Relaxed crystal structures

La8GaAl7O24 (Pm-3m), relaxed in r2SCANh:
{"group": "Pm-3m", "cell": {"a": 7.579}, "sites": [["La", "8g", 0.2506, 0.2506, 0.2506], ["Ga", "1a", 0, 0, 0], ["Al", "1b", 0.5, 0.5, 0.5], ["Al", "3c", 0, 0.5, 0.5], ["Al", "3d", 0.5, 0, 0], ["O", "6e", 0.2552, 0, 0], ["O", "6f", 0.2504, 0.5, 0.5], ["O", "12h", 0.2507, 0.5, 0]]}

TlLa7GaAl7O24 (R3), relaxed in r2SCANh:
{"group": "R3", "cell": {"a": 10.744, "c": 13.11}, "sites": [["Tl", "3a", 0, 0, 0.2571], ["La", "3a", 0, 0, 0.7504], ["La", "9b", 0.5013, -0.0013, 0.2501], ["La", "9b", 0.5015, 0.0006, 0.7499], ["Ga", "3a", 0, 0, 0.0012], ["Al", "3a", 0, 0, 0.4998], ["Al", "9b", 0.5005, -0.0028, 0.0008], ["Al", "9b", 0.5038, 0.0031, 0.4991], ["O", "9b", 0.173, 0.1108, 0.0803], ["O", "9b", 0.8274, 0.8892, 0.9137], ["O", "9b", 0.8331, 0.9371, 0.419], ["O", "9b", 0.1688, 0.0637, 0.584], ["O", "9b", 0.0008, 0.2123, 0.2492], ["O", "9b", -0.0019, 0.7697, 0.751], ["O", "9b", -0.0004, 0.7251, 0.2511], ["O", "9b", 0.0003, 0.2742, 0.7485]]}

La8AuGaAl6O24 (P-1), relaxed in r2SCANh:
{"group": "P-1", "cell": {"a": 7.613, "b": 7.605, "c": 7.892, "alpha": 90.21, "beta": 91.11, "gamma": 90.36}, "sites": [["La", "2i", 0.2475, 0.2517, 0.2548], ["La", "2i", 0.756, 0.2423, 0.2454], ["La", "2i", 0.2493, 0.7584, 0.2436], ["La", "2i", 0.249, 0.2544, 0.762], ["Ga", "1a", 0, 0, 0], ["Au", "1h", 0.5, 0.5, 0.5], ["Al", "1b", 0, 0, 0.5], ["Al", "1c", 0, 0.5, 0], ["Al", "1d", 0.5, 0, 0], ["Al", "1e", 0.5, 0.5, 0], ["Al", "1f", 0.5, 0, 0.5], ["Al", "1g", 0, 0.5, 0.5], ["O", "2i", 0.2541, 0.0183, 0.9848], ["O", "2i", 0.9798, 0.2545, 0.0077], ["O", "2i", 0.0161, 0.9909, 0.255], ["O", "2i", 0.2419, 0.5299, 0.4578], ["O", "2i", 0.466, 0.2425, 0.5377], ["O", "2i", 0.5604, 0.4684, 0.2121], ["O", "2i", 0.2441, 0.4793, 0.0486], ["O", "2i", 0.0277, 0.2514, 0.4889], ["O", "2i", 0.4834, 0.0327, 0.2536], ["O", "2i", 0.2512, 0.9709, 0.513], ["O", "2i", 0.5176, 0.2431, 0.9645], ["O", "2i", 0.9631, 0.5085, 0.252]]}

Pb2La15Ga2Al13O48 (R3), relaxed in r2SCANh:
{"group": "R3", "cell": {"a": 10.846, "c": 26.391}, "sites": [["Pb", "3a", 0, 0, 0.2496], ["Pb", "3a", 0, 0, 0.6277], ["La", "3a", 0, 0, 0.1222], ["La", "3a", 0, 0, 0.3776], ["La", "3a", 0, 0, 0.8736], ["La", "9b", 0.5007, 0.0011, 0.1245], ["La", "9b", 0.4981, -0.0038, 0.3749], ["La", "9b", 0.4937, -0.0115, 0.6257], ["La", "9b", 0.5101, 0.015, 0.8753], ["Ga", "3a", 0, 0, 0.0003], ["Ga", "3a", 0, 0, 0.5001], ["Al", "3a", 0, 0, 0.7498], ["Al", "9b", 0.504, 0.0048, 0.0009], ["Al", "9b", 0.4999, -0.0002, 0.2501], ["Al", "9b", 0.4962, -0.0043, 0.4988], ["Al", "9b", 0.4995, -0.0001, 0.7501], ["O", "9b", 0.8303, 0.8974, 0.0425], ["O", "9b", 0.8253, 0.8991, 0.5399], ["O", "9b", 0.1698, 0.1012, 0.4573], ["O", "9b", 0.1692, 0.0982, 0.9578], ["O", "9b", 0.1785, 0.0542, 0.2054], ["O", "9b", 0.1683, 0.0648, 0.7099], ["O", "9b", 0.8232, 0.9438, 0.295], ["O", "9b", 0.8345, 0.9375, 0.7915], ["O", "9b", 0.0016, 0.7717, 0.1265], ["O", "9b", 0.0047, 0.766, 0.6262], ["O", "9b", -0.0012, 0.229, 0.3736], ["O", "9b", -0.0044, 0.2254, 0.8736], ["O", "9b", -0.0036, 0.271, 0.1225], ["O", "9b", -0.0037, 0.2691, 0.6237], ["O", "9b", 0.002, 0.7289, 0.3775], ["O", "9b", 0.0049, 0.7345, 0.876]]}

PbLa7GaAl7O24 (R3), relaxed in r2SCANh:
{"group": "R3", "cell": {"a": 10.76, "c": 26.264}, "sites": [["Pb", "3a", 0, 0, 0.1382], ["Pb", "3a", 0, 0, 0.3747], ["La", "3a", 0, 0, 0.6258], ["La", "3a", 0, 0, 0.8754], ["La", "9b", 0.4976, -0.001, 0.1238], ["La", "9b", 0.4976, -0.0003, 0.3743], ["La", "9b", 0.4995, 0.0015, 0.6263], ["La", "9b", 0.5012, 0.004, 0.8762], ["Ga", "3a", 0, 0, 0.0005], ["Ga", "3a", 0, 0, 0.4992], ["Al", "3a", 0, 0, 0.2529], ["Al", "3a", 0, 0, 0.7494], ["Al", "9b", 0.5011, -0.0003, 0.0007], ["Al", "9b", 0.5017, 0.0002, 0.2496], ["Al", "9b", 0.4962, 0.0001, 0.5], ["Al", "9b", 0.4938, -0.0029, 0.7493], ["O", "9b", 0.8254, 0.889, 0.0386], ["O", "9b", 0.8303, 0.8977, 0.543], ["O", "9b", 0.1793, 0.1112, 0.4604], ["O", "9b", 0.1689, 0.1077, 0.9554], ["O", "9b", 0.162, 0.0588, 0.2074], ["O", "9b", 0.1654, 0.0664, 0.708], ["O", "9b", 0.8307, 0.934, 0.2908], ["O", "9b", 0.8305, 0.9357, 0.7909], ["O", "9b", 0.0006, 0.7972, 0.1246], ["O", "9b", -0.0013, 0.7658, 0.6248], ["O", "9b", 0.0029, 0.2382, 0.3752], ["O", "9b", 0.001, 0.2322, 0.8754], ["O", "9b", -0.0019, 0.2734, 0.125], ["O", "9b", 0.0012, 0.2674, 0.6253], ["O", "9b", -0.0012, 0.7254, 0.377], ["O", "9b", 0.0022, 0.7283, 0.8721]]}

PbLa7GaAl7O24 (P1), relaxed in r2SCANh:
{"group": "P1", "cell": {"a": 10.739, "b": 10.738, "c": 10.736, "alpha": 60.11, "beta": 60.13, "gamma": 60.11}, "sites": [["Pb", "1a", 0.1401, 0.1415, 0.1336], ["Pb", "1a", 0.3743, 0.375, 0.3769], ["La", "1a", 0.6264, 0.6273, 0.6246], ["La", "1a", 0.874, 0.8746, 0.8765], ["La", "1a", 0.6199, 0.6244, 0.1268], ["La", "1a", 0.1283, 0.6182, 0.6247], ["La", "1a", 0.6218, 0.1279, 0.6212], ["La", "1a", 0.8725, 0.8777, 0.3722], ["La", "1a", 0.3705, 0.8748, 0.8772], ["La", "1a", 0.8793, 0.3714, 0.8722], ["La", "1a", 0.125, 0.1271, 0.6262], ["La", "1a", 0.6279, 0.123, 0.1272], ["La", "1a", 0.125, 0.6272, 0.1257], ["La", "1a", 0.3784, 0.3799, 0.8703], ["La", "1a", 0.8695, 0.3794, 0.3796], ["La", "1a", 0.3816, 0.8703, 0.377], ["Ga", "1a", 0.9972, 0.0026, 0.4991], ["Ga", "1a", 0.5012, 0.4988, 0.0018], ["Al", "1a", -0.0003, 0.0001, -0.0001], ["Al", "1a", 0.5001, 0.5003, 0.4998], ["Al", "1a", 0.2521, 0.2528, 0.2538], ["Al", "1a", 0.7495, 0.7495, 0.7491], ["Al", "1a", 0.0005, 0.5016, 0.4993], ["Al", "1a", 0.4991, 0.0012, 0.5011], ["Al", "1a", 0.5, 0.9961, 0.0028], ["Al", "1a", 0.0034, 0.5004, 0.9957], ["Al", "1a", 0.751, 0.748, 0.2494], ["Al", "1a", 0.2492, 0.7514, 0.7479], ["Al", "1a", 0.7483, 0.2495, 0.751], ["Al", "1a", 0.2435, 0.2517, 0.7522], ["Al", "1a", 0.752, 0.2429, 0.2519], ["Al", "1a", 0.2509, 0.7539, 0.243], ["O", "1a", 0.8686, 0.102, 0.1434], ["O", "1a", 0.1421, 0.8654, 0.1026], ["O", "1a", 0.1048, 0.1414, 0.8694], ["O", "1a", 0.3776, 0.6098, 0.6402], ["O", "1a", 0.6397, 0.3741, 0.6104], ["O", "1a", 0.6121, 0.6389, 0.3763], ["O", "1a", 0.6336, 0.3929, 0.3552], ["O", "1a", 0.3552, 0.6378, 0.3917], ["O", "1a", 0.3901, 0.3575, 0.6338], ["O", "1a", 0.1201, 0.8944, 0.8525], ["O", "1a", 0.8539, 0.124, 0.8931], ["O", "1a", 0.8909, 0.8549, 0.1212], ["O", "1a", 0.3657, 0.1023, 0.1491], ["O", "1a", 0.1492, 0.3718, 0.1017], ["O", "1a", 0.1024, 0.1551, 0.3669], ["O", "1a", 0.8708, 0.606, 0.6434], ["O", "1a", 0.6431, 0.876, 0.6061], ["O", "1a", 0.6056, 0.6495, 0.8713], ["O", "1a", 0.1229, 0.3968, 0.3549], ["O", "1a", 0.3552, 0.1188, 0.3956], ["O", "1a", 0.3965, 0.3489, 0.1222], ["O", "1a", 0.6242, 0.8987, 0.8531], ["O", "1a", 0.8537, 0.6187, 0.8985], ["O", "1a", 0.8985, 0.8472, 0.6243], ["O", "1a", 0.1292, 0.9229, 0.3202], ["O", "1a", 0.3318, 0.1268, 0.916], ["O", "1a", 0.9209, 0.3275, 0.1277], ["O", "1a", 0.6287, 0.3917, 0.8536], ["O", "1a", 0.8609, 0.6259, 0.3888], ["O", "1a", 0.3917, 0.8591, 0.6267], ["O", "1a", 0.3714, 0.6114, 0.1422], ["O", "1a", 0.1343, 0.3753, 0.6137], ["O", "1a", 0.6101, 0.1372, 0.3734], ["O", "1a", 0.8709, 0.1069, 0.6483], ["O", "1a", 0.6401, 0.8745, 0.1099], ["O", "1a", 0.1061, 0.6434, 0.8726], ["O", "1a", 0.1225, 0.3972, 0.8533], ["O", "1a", 0.8458, 0.1232, 0.4], ["O", "1a", 0.4001, 0.8515, 0.1182], ["O", "1a", 0.6251, 0.889, 0.3592], ["O", "1a", 0.3523, 0.6273, 0.8908], ["O", "1a", 0.8916, 0.3576, 0.6217], ["O", "1a", 0.3764, 0.1061, 0.6495], ["O", "1a", 0.6567, 0.3758, 0.1042], ["O", "1a", 0.1033, 0.6524, 0.38], ["O", "1a", 0.8749, 0.6007, 0.1425], ["O", "1a", 0.1492, 0.8726, 0.5992], ["O", "1a", 0.5988, 0.1438, 0.8786]]}

PbLa7GaAl7O24 (P1), relaxed in r2SCANh:
{"group": "P1", "cell": {"a": 7.583, "b": 7.606, "c": 15.188, "alpha": 89.93, "beta": 90.04, "gamma": 89.97}, "sites": [["Pb", "1a", 0.2513, 0.283, 0.1262], ["Pb", "1a", 0.7487, 0.7503, 0.3748], ["La", "1a", 0.7491, 0.2449, 0.1259], ["La", "1a", 0.2502, 0.7557, 0.1263], ["La", "1a", 0.7493, 0.7499, 0.1282], ["La", "1a", 0.2516, 0.2543, 0.3752], ["La", "1a", 0.7492, 0.2494, 0.3815], ["La", "1a", 0.2519, 0.7545, 0.3742], ["La", "1a", 0.2504, 0.2532, 0.6244], ["La", "1a", 0.7491, 0.2485, 0.6258], ["La", "1a", 0.2502, 0.7494, 0.6232], ["La", "1a", 0.7487, 0.748, 0.6235], ["La", "1a", 0.2508, 0.252, 0.8727], ["La", "1a", 0.7498, 0.251, 0.8751], ["La", "1a", 0.2508, 0.7489, 0.87], ["La", "1a", 0.7494, 0.7467, 0.8733], ["Ga", "1a", -0.0012, 0.0037, 1.0023], ["Ga", "1a", -0.0008, -0.001, 0.4995], ["Al", "1a", 0.5021, 0.0043, 1.0027], ["Al", "1a", -0.0016, 0.5009, 1], ["Al", "1a", 0.5013, 0.5005, 0.9998], ["Al", "1a", 0.0022, -0.0021, 0.2487], ["Al", "1a", 0.4988, -0.0014, 0.2485], ["Al", "1a", 0.0007, 0.5031, 0.2506], ["Al", "1a", 0.4999, 0.5023, 0.2508], ["Al", "1a", 0.5002, 0, 0.5002], ["Al", "1a", -0.0001, 0.4997, 0.4996], ["Al", "1a", 0.5002, 0.4999, 0.4999], ["Al", "1a", 0.0008, -0.0003, 0.7506], ["Al", "1a", 0.4986, 0.0001, 0.7505], ["Al", "1a", -0.0005, 0.5004, 0.7497], ["Al", "1a", 0.5001, 0.5001, 0.7497], ["O", "1a", 0.2554, 0.062, 0.0289], ["O", "1a", 0.7447, 0.9676, 0.986], ["O", "1a", 0.2504, 0.4552, -0.0006], ["O", "1a", 0.749, 0.5383, 1.0073], ["O", "1a", 0.959, 0.257, 0.0018], ["O", "1a", 0.54, 0.2525, 0.9992], ["O", "1a", 0.0417, 0.7473, 0.9961], ["O", "1a", 0.4589, 0.7524, -0.0006], ["O", "1a", 0.251, 0.9631, 0.2424], ["O", "1a", 0.75, 0.0426, 0.2589], ["O", "1a", 0.2506, 0.5316, 0.2575], ["O", "1a", 0.75, 0.4643, 0.2409], ["O", "1a", 0.0496, 0.2486, 0.2321], ["O", "1a", 0.4525, 0.2484, 0.2358], ["O", "1a", 0.9753, 0.7481, 0.2524], ["O", "1a", 0.5254, 0.748, 0.2491], ["O", "1a", 0.255, 0.018, 0.5112], ["O", "1a", 0.7447, 0.9893, 0.4938], ["O", "1a", 0.2507, 0.4808, 0.4947], ["O", "1a", 0.7495, 0.5116, 0.5094], ["O", "1a", 0.9831, 0.2546, 0.5073], ["O", "1a", 0.516, 0.2503, 0.5038], ["O", "1a", 0.0242, 0.7444, 0.4959], ["O", "1a", 0.478, 0.7494, 0.4996], ["O", "1a", 0.2504, 0.9823, 0.7394], ["O", "1a", 0.749, 0.016, 0.7649], ["O", "1a", 0.2502, 0.515, 0.7565], ["O", "1a", 0.7495, 0.4837, 0.7449], ["O", "1a", 0.0163, 0.2502, 0.7472], ["O", "1a", 0.4833, 0.25, 0.7503], ["O", "1a", 0.9826, 0.75, 0.7552], ["O", "1a", 0.5171, 0.7504, 0.7522], ["O", "1a", 0.9677, 0.9825, 0.1273], ["O", "1a", 0.533, 0.989, 0.125], ["O", "1a", 1.0218, 0.5049, 0.1244], ["O", "1a", 0.4773, 0.4975, 0.1243], ["O", "1a", 0.023, 0.0207, 0.3707], ["O", "1a", 0.4782, 0.0127, 0.3733], ["O", "1a", -0.0081, 0.4745, 0.3729], ["O", "1a", 0.5084, 0.4819, 0.3734], ["O", "1a", -0.0233, 0.9902, 0.6288], ["O", "1a", 0.5215, -0.0028, 0.6268], ["O", "1a", 1.0139, 0.5098, 0.626], ["O", "1a", 0.486, 0.503, 0.626], ["O", "1a", 0.0331, 0.0085, 0.8752], ["O", "1a", 0.466, 1.0036, 0.8781], ["O", "1a", -0.0102, 0.4952, 0.8759], ["O", "1a", 0.5092, 0.5009, 0.8761]]}

PbLa7GaAl7O24 (P1), relaxed in HSEsol:
{"group": "P1", "cell": {"a": 10.675, "b": 10.662, "c": 10.669, "alpha": 59.97, "beta": 59.99, "gamma": 59.97}, "sites": [["Pb", "1a", 0.1216, 0.1256, 0.135], ["Pb", "1a", 0.3747, 0.3757, 0.3742], ["La", "1a", 0.6239, 0.6249, 0.627], ["La", "1a", 0.8759, 0.8757, 0.8718], ["La", "1a", 0.6223, 0.6229, 0.1258], ["La", "1a", 0.1235, 0.6173, 0.6298], ["La", "1a", 0.6305, 0.1306, 0.6168], ["La", "1a", 0.8751, 0.8747, 0.3769], ["La", "1a", 0.3787, 0.874, 0.8716], ["La", "1a", 0.8717, 0.3742, 0.8728], ["La", "1a", 0.1262, 0.1271, 0.6209], ["La", "1a", 0.6174, 0.1243, 0.1303], ["La", "1a", 0.1317, 0.6296, 0.1239], ["La", "1a", 0.3756, 0.3763, 0.876], ["La", "1a", 0.8735, 0.3802, 0.3736], ["La", "1a", 0.3736, 0.8713, 0.3793], ["Ga", "1a", 0.2457, 0.2493, 0.7508], ["Ga", "1a", 0.7521, 0.751, 0.2489], ["Al", "1a", 0.0058, 0.9993, 0.9957], ["Al", "1a", 0.4982, 0.4996, 0.5015], ["Al", "1a", -0.0005, 0.0046, 0.5001], ["Al", "1a", 0.9951, 0.5004, -0.0008], ["Al", "1a", 0.4982, 0.9964, 0.0051], ["Al", "1a", 0.4999, 0.4983, 0.0004], ["Al", "1a", 0.5014, 0.0006, 0.4998], ["Al", "1a", 0.0004, 0.5017, 0.4983], ["Al", "1a", 0.251, 0.2456, 0.2546], ["Al", "1a", 0.7493, 0.7519, 0.7482], ["Al", "1a", 0.2498, 0.7481, 0.7504], ["Al", "1a", 0.7474, 0.2507, 0.7515], ["Al", "1a", 0.7497, 0.2554, 0.2499], ["Al", "1a", 0.2552, 0.7497, 0.245], ["O", "1a", 0.9241, 0.1242, 0.1258], ["O", "1a", 0.8854, 0.1094, 0.6436], ["O", "1a", 0.9069, 0.6114, 0.1322], ["O", "1a", 0.8882, 0.6115, 0.6401], ["O", "1a", 0.3917, 0.1032, 0.1469], ["O", "1a", 0.4041, 0.1086, 0.6377], ["O", "1a", 0.3889, 0.6129, 0.1331], ["O", "1a", 0.3938, 0.617, 0.6334], ["O", "1a", 0.1029, 0.8783, 0.868], ["O", "1a", 0.118, 0.916, 0.3335], ["O", "1a", 0.0935, 0.3914, 0.8644], ["O", "1a", 0.1074, 0.3936, 0.3544], ["O", "1a", 0.6071, 0.8975, 0.8543], ["O", "1a", 0.6015, 0.886, 0.3686], ["O", "1a", 0.6109, 0.3889, 0.8615], ["O", "1a", 0.6088, 0.382, 0.3707], ["O", "1a", 0.1515, 0.8643, 0.0987], ["O", "1a", 0.1372, 0.8567, 0.6107], ["O", "1a", 0.1326, 0.3319, 0.1171], ["O", "1a", 0.1379, 0.3705, 0.6038], ["O", "1a", 0.6503, 0.8686, 0.0971], ["O", "1a", 0.6407, 0.8585, 0.6095], ["O", "1a", 0.6432, 0.3556, 0.1083], ["O", "1a", 0.6436, 0.3685, 0.6071], ["O", "1a", 0.8503, 0.1337, 0.9002], ["O", "1a", 0.8633, 0.1454, 0.3877], ["O", "1a", 0.8583, 0.648, 0.8871], ["O", "1a", 0.856, 0.6335, 0.3988], ["O", "1a", 0.3244, 0.1251, 0.9304], ["O", "1a", 0.3631, 0.1361, 0.3898], ["O", "1a", 0.3633, 0.638, 0.8861], ["O", "1a", 0.3497, 0.6377, 0.3988], ["O", "1a", 0.1239, 0.1204, 0.8516], ["O", "1a", 0.1249, 0.1245, 0.3846], ["O", "1a", 0.1349, 0.6099, 0.8743], ["O", "1a", 0.1126, 0.6442, 0.3698], ["O", "1a", 0.6083, 0.1357, 0.868], ["O", "1a", 0.6461, 0.1117, 0.3624], ["O", "1a", 0.6261, 0.6244, 0.8747], ["O", "1a", 0.6223, 0.624, 0.3645], ["O", "1a", 0.8761, 0.8857, 0.139], ["O", "1a", 0.8801, 0.8758, 0.6153], ["O", "1a", 0.8572, 0.3938, 0.1303], ["O", "1a", 0.8794, 0.3693, 0.6303], ["O", "1a", 0.3937, 0.8563, 0.1331], ["O", "1a", 0.3676, 0.8809, 0.6318], ["O", "1a", 0.3678, 0.3764, 0.1159], ["O", "1a", 0.3782, 0.3703, 0.6475]]}

PbLa7GaAl7O24 (P1), relaxed in HSEsol:
{"group": "P1", "cell": {"a": 7.54, "b": 10.672, "c": 10.669, "alpha": 90, "beta": 90.05, "gamma": 89.99}, "sites": [["Pb", "1a", 0.2529, 0.2553, 0.9983], ["Pb", "1a", 0.7489, 0.753, 0.5034], ["La", "1a", 0.7488, 0.2518, 0.0031], ["La", "1a", 0.251, 0.7518, 0.5009], ["La", "1a", 0.25, 0.4995, 0.7453], ["La", "1a", 0.7481, 0.504, 0.7464], ["La", "1a", 0.2496, -0.005, 0.2504], ["La", "1a", 0.748, -0.0058, 0.2557], ["La", "1a", 0.2511, 0.5022, 0.2516], ["La", "1a", 0.7502, 0.5079, 0.2576], ["La", "1a", 0.251, 0.0012, 0.7497], ["La", "1a", 0.7504, 0.0016, 0.751], ["La", "1a", 0.2507, 0.7416, -0.0035], ["La", "1a", 0.7484, 0.7471, 0], ["La", "1a", 0.2509, 0.2462, 0.4917], ["La", "1a", 0.748, 0.2475, 0.4987], ["Ga", "1a", -0.0038, 0.0021, 0.0022], ["Ga", "1a", 0.0003, 0.5003, 0.4995], ["Al", "1a", 0.5038, 0.0024, 0.0022], ["Al", "1a", 0.4984, 0.5006, 0.4992], ["Al", "1a", -0.006, 0.2525, 0.7518], ["Al", "1a", 0.5056, 0.2523, 0.7516], ["Al", "1a", 0.0019, 0.749, 0.2505], ["Al", "1a", 0.4978, 0.7488, 0.2509], ["Al", "1a", 0, 0.2446, 0.2489], ["Al", "1a", 0.5004, 0.2445, 0.2485], ["Al", "1a", 0.0009, 0.752, 0.7508], ["Al", "1a", 0.4986, 0.752, 0.7506], ["Al", "1a", -0.0008, 0.4985, -0.0051], ["Al", "1a", 0.5008, 0.4985, -0.0047], ["Al", "1a", 0.0008, 0.0002, 0.5021], ["Al", "1a", 0.4989, -0.0001, 0.5021], ["O", "1a", 0.2552, 0.0527, 0.9997], ["O", "1a", 0.2545, 0.5196, 0.4879], ["O", "1a", 0.2504, 0.2466, 0.7962], ["O", "1a", 0.2505, 0.735, 0.2661], ["O", "1a", 0.2505, 0.2233, 0.2582], ["O", "1a", 0.2505, 0.7309, 0.7587], ["O", "1a", 0.2503, 0.5085, 0.9769], ["O", "1a", 0.2502, 0.0115, 0.4853], ["O", "1a", 0.7447, 0.9707, 0.0055], ["O", "1a", 0.7443, 0.4757, 0.5093], ["O", "1a", 0.7494, 0.261, 0.7246], ["O", "1a", 0.7491, 0.7607, 0.2296], ["O", "1a", 0.7497, 0.2781, 0.2371], ["O", "1a", 0.7491, 0.7721, 0.7535], ["O", "1a", 0.7498, 0.4842, 0.025], ["O", "1a", 0.7495, 0.9993, 0.5184], ["O", "1a", 0.9601, 0.1339, 0.8785], ["O", "1a", 0.5385, 0.1282, 0.8771], ["O", "1a", 0.9762, 0.6289, 0.3743], ["O", "1a", 0.5224, 0.6233, 0.3732], ["O", "1a", 0.0388, 0.3648, 0.6201], ["O", "1a", 0.4634, 0.3709, 0.6215], ["O", "1a", 0.0372, 0.8645, 0.12], ["O", "1a", 0.4631, 0.8713, 0.1218], ["O", "1a", 0.0486, 0.3513, 0.1015], ["O", "1a", 0.4514, 0.3552, 0.1056], ["O", "1a", 0.0292, 0.8736, 0.6236], ["O", "1a", 0.4712, 0.8769, 0.6271], ["O", "1a", 0.9724, 0.6325, 0.883], ["O", "1a", 0.5275, 0.6289, 0.8791], ["O", "1a", 0.9727, 0.132, 0.3835], ["O", "1a", 0.5275, 0.128, 0.3793], ["O", "1a", 0.971, 0.1135, 0.1401], ["O", "1a", 0.5295, 0.1163, 0.1331], ["O", "1a", 0.995, 0.62, 0.6359], ["O", "1a", 0.5039, 0.6218, 0.6295], ["O", "1a", 0.9792, 0.3868, 0.8628], ["O", "1a", 0.5204, 0.3823, 0.867], ["O", "1a", 1.0024, 0.8822, 0.3687], ["O", "1a", 0.4969, 0.8783, 0.3724], ["O", "1a", 0.0135, 0.3791, 0.3588], ["O", "1a", 0.4872, 0.3767, 0.3656], ["O", "1a", 0.0263, 0.8815, 0.8704], ["O", "1a", 0.4727, 0.8805, 0.8766], ["O", "1a", 0.0073, 0.6112, 0.1306], ["O", "1a", 0.493, 0.6155, 0.1272], ["O", "1a", 0.0167, 0.1222, 0.6339], ["O", "1a", 0.4824, 0.1263, 0.6301]]}

PbLa7GaAl7O24 (P1), relaxed in r2SCANh:
{"group": "P1", "cell": {"a": 7.597, "b": 10.746, "c": 10.745, "alpha": 90.04, "beta": 90.04, "gamma": 89.99}, "sites": [["Pb", "1a", 0.2528, 0.2553, 0.9982], ["Pb", "1a", 0.7488, 0.753, 0.5032], ["La", "1a", 0.7489, 0.2517, 0.003], ["La", "1a", 0.2508, 0.7518, 0.5009], ["La", "1a", 0.2501, 0.4997, 0.7454], ["La", "1a", 0.7483, 0.5041, 0.7464], ["La", "1a", 0.2497, -0.0047, 0.2505], ["La", "1a", 0.7482, -0.0057, 0.2555], ["La", "1a", 0.251, 0.5019, 0.2513], ["La", "1a", 0.75, 0.5076, 0.2573], ["La", "1a", 0.2509, 0.0012, 0.7498], ["La", "1a", 0.7502, 0.0012, 0.7508], ["La", "1a", 0.2507, 0.7421, -0.0031], ["La", "1a", 0.7485, 0.7474, 0], ["La", "1a", 0.2509, 0.2465, 0.4924], ["La", "1a", 0.7482, 0.2477, 0.4988], ["Ga", "1a", -0.004, 0.0022, 0.0022], ["Ga", "1a", 0.0003, 0.5005, 0.4995], ["Al", "1a", 0.504, 0.0025, 0.0023], ["Al", "1a", 0.4984, 0.5008, 0.4992], ["Al", "1a", -0.0063, 0.2525, 0.7518], ["Al", "1a", 0.5058, 0.2523, 0.7517], ["Al", "1a", 0.0019, 0.749, 0.2507], ["Al", "1a", 0.4978, 0.7488, 0.251], ["Al", "1a", 0.0002, 0.2444, 0.2492], ["Al", "1a", 0.5001, 0.2444, 0.2487], ["Al", "1a", 0.0009, 0.752, 0.7507], ["Al", "1a", 0.4985, 0.752, 0.7505], ["Al", "1a", -0.0006, 0.4987, -0.0053], ["Al", "1a", 0.5006, 0.4987, -0.0049], ["Al", "1a", 0.0008, 0.0001, 0.5022], ["Al", "1a", 0.4989, -0.0002, 0.5021], ["O", "1a", 0.2553, 0.0507, 0.9994], ["O", "1a", 0.2547, 0.5187, 0.4886], ["O", "1a", 0.2504, 0.2466, 0.7944], ["O", "1a", 0.2505, 0.7357, 0.2653], ["O", "1a", 0.2505, 0.2241, 0.2578], ["O", "1a", 0.2505, 0.732, 0.7582], ["O", "1a", 0.2503, 0.5079, 0.9775], ["O", "1a", 0.2502, 0.0109, 0.486], ["O", "1a", 0.7446, 0.9719, 0.0055], ["O", "1a", 0.7442, 0.4764, 0.5086], ["O", "1a", 0.7494, 0.2606, 0.7257], ["O", "1a", 0.7491, 0.7601, 0.2301], ["O", "1a", 0.7496, 0.2768, 0.2377], ["O", "1a", 0.749, 0.7712, 0.7534], ["O", "1a", 0.7498, 0.4848, 0.0237], ["O", "1a", 0.7495, 0.9994, 0.5177], ["O", "1a", 0.9615, 0.1341, 0.8786], ["O", "1a", 0.5373, 0.1285, 0.8775], ["O", "1a", 0.9773, 0.6289, 0.374], ["O", "1a", 0.5215, 0.6234, 0.3732], ["O", "1a", 0.0369, 0.3651, 0.6204], ["O", "1a", 0.465, 0.371, 0.6216], ["O", "1a", 0.0355, 0.8646, 0.1204], ["O", "1a", 0.4645, 0.8713, 0.1219], ["O", "1a", 0.047, 0.3522, 0.1025], ["O", "1a", 0.4532, 0.3559, 0.1064], ["O", "1a", 0.0277, 0.8738, 0.6237], ["O", "1a", 0.4725, 0.8769, 0.6271], ["O", "1a", 0.9737, 0.6324, 0.8827], ["O", "1a", 0.5262, 0.629, 0.879], ["O", "1a", 0.9739, 0.1318, 0.3835], ["O", "1a", 0.5262, 0.128, 0.3795], ["O", "1a", 0.9722, 0.1138, 0.14], ["O", "1a", 0.5281, 0.1164, 0.1332], ["O", "1a", 0.9951, 0.6204, 0.6356], ["O", "1a", 0.5039, 0.6219, 0.6294], ["O", "1a", 0.9799, 0.3865, 0.8632], ["O", "1a", 0.5194, 0.3822, 0.8672], ["O", "1a", 0.0021, 0.8819, 0.369], ["O", "1a", 0.4973, 0.8782, 0.3724], ["O", "1a", 0.013, 0.3786, 0.3592], ["O", "1a", 0.4875, 0.3766, 0.3657], ["O", "1a", 0.025, 0.8813, 0.8705], ["O", "1a", 0.4739, 0.8806, 0.8766], ["O", "1a", 0.0072, 0.6115, 0.1302], ["O", "1a", 0.4929, 0.6155, 0.1271], ["O", "1a", 0.0161, 0.1224, 0.6338], ["O", "1a", 0.4831, 0.1262, 0.6303]]}
